Relaxed surfaces of Na3TaNb2O6 (P-6m2)

Miller indices refer to the conventional cell with roughly a = 3.0 Å, c = 17.3 Å. A slab's termination, or an adsorbate's site, needn't be the most stable one. Unless it was free, the lattice is the bulk crystal's, which may come from another functional.

A (0001) slab (6 Na, 4 Nb, 12 O and 2 Ta atoms), relaxed in r2SCAN with the first 10 atoms held:
24
Lattice="2.9503 0 0 0 5.1101 0 0 0 32.2308" pbc="T T F"
Na 0 0 13.23
Na 1.475 2.555 13.23
O 1.475 0.852 14.826
O 0 3.407 14.826
Nb 0 1.703 16.13
Nb 1.475 4.258 16.13
O 1.475 0.852 17.435
O 0 3.407 17.435
Na 0 0 19.01
Na 1.475 2.555 19.01
Na 0 5.095 7.601
O 1.475 0.831 9.049
O 0 3.424 9.092
Nb 0 1.709 10.317
Nb 1.475 4.248 10.349
O 1.475 0.858 11.628
O 0 3.399 11.646
O 0 1.697 20.593
O 1.475 4.264 20.577
Ta 1.475 0.845 21.908
Ta 0 3.416 21.878
O 1.475 4.241 23.134
O 0 1.724 23.176
Na 1.475 2.568 24.651

A (0001) slab (6 Na, 4 Nb, 12 O and 2 Ta atoms), relaxed in r2SCAN:
24
Lattice="2.9503 0 0 0 5.1101 0 0 0 32.2308" pbc="T T F"
Na 0 5.094 7.62
O 1.475 0.833 9.069
O 0 3.426 9.111
Nb 0 1.713 10.336
Nb 1.475 4.252 10.368
O 1.475 0.86 11.651
O 0 3.402 11.668
Na 0 0.006 13.218
Na 1.475 2.552 13.223
O 0 1.704 14.811
O 1.475 4.261 14.81
Ta 1.475 0.853 16.116
Ta 0 3.408 16.115
O 0 1.706 17.421
O 1.475 4.259 17.42
Na 1.475 2.561 19.013
Na 0 5.107 19.008
O 1.475 0.847 20.563
O 0 3.415 20.58
Nb 0 1.697 21.863
Nb 1.475 4.268 21.895
O 1.475 0.871 23.119
O 0 3.388 23.162
Na 1.475 2.539 24.611

A (0001) slab (3 Na, 2 Nb, 6 O and 1 Ta atoms), relaxed in r2SCAN with the first 4 atoms held:
12
Lattice="2.9503 0 0 -1.4751 2.555 0 0 0 30.6563" pbc="T T F"
O 1.475 0.852 13.221
Nb 0 1.703 14.526
O 1.475 0.852 15.831
Na 0 0 17.426
O 0 1.703 7.602
Ta 1.475 0.852 8.741
O 0 1.703 10.067
Na 0 0 11.632
O 1.475 0.852 19.038
Nb 0 1.703 20.34
O 1.475 0.852 21.652
Na 0 0 23.23

A (0001) slab (9 Na, 6 Nb, 18 O and 3 Ta atoms), relaxed in r2SCAN with the first 15 atoms held:
36
Lattice="5.1101 0 0 2.555 4.4254 0 0 0 32.2308" pbc="T T F"
Na 0 0 13.23
Na 2.555 1.475 13.23
Na 5.11 2.95 13.23
O 3.407 0 14.826
O 0.852 1.475 14.826
O 3.407 2.95 14.826
Nb 1.703 0 16.13
Nb 4.258 1.475 16.13
Nb 1.703 2.95 16.13
O 3.407 0 17.435
O 0.852 1.475 17.435
O 3.407 2.95 17.435
Na 0 0 19.01
Na 2.555 1.475 19.01
Na 5.11 2.95 19.01
Na 0 0 7.55
Na 2.555 1.475 7.55
O 3.415 0.014 9.049
O 0.86 1.461 9.049
O 3.39 2.95 9.049
Nb 4.262 1.482 10.333
Nb 6.805 2.95 10.333
Nb 4.262 4.418 10.333
O 3.408 0.002 11.636
O 0.853 1.473 11.636
O 3.404 2.95 11.636
O 4.262 1.482 20.583
O 6.806 2.95 20.583
O 4.262 4.419 20.583
Ta 3.418 0.02 21.889
Ta 0.863 1.455 21.889
Ta 3.384 2.95 21.889
O 4.266 1.489 23.126
O 6.797 2.95 23.126
O 4.266 4.412 23.126
Na 5.11 2.95 24.592
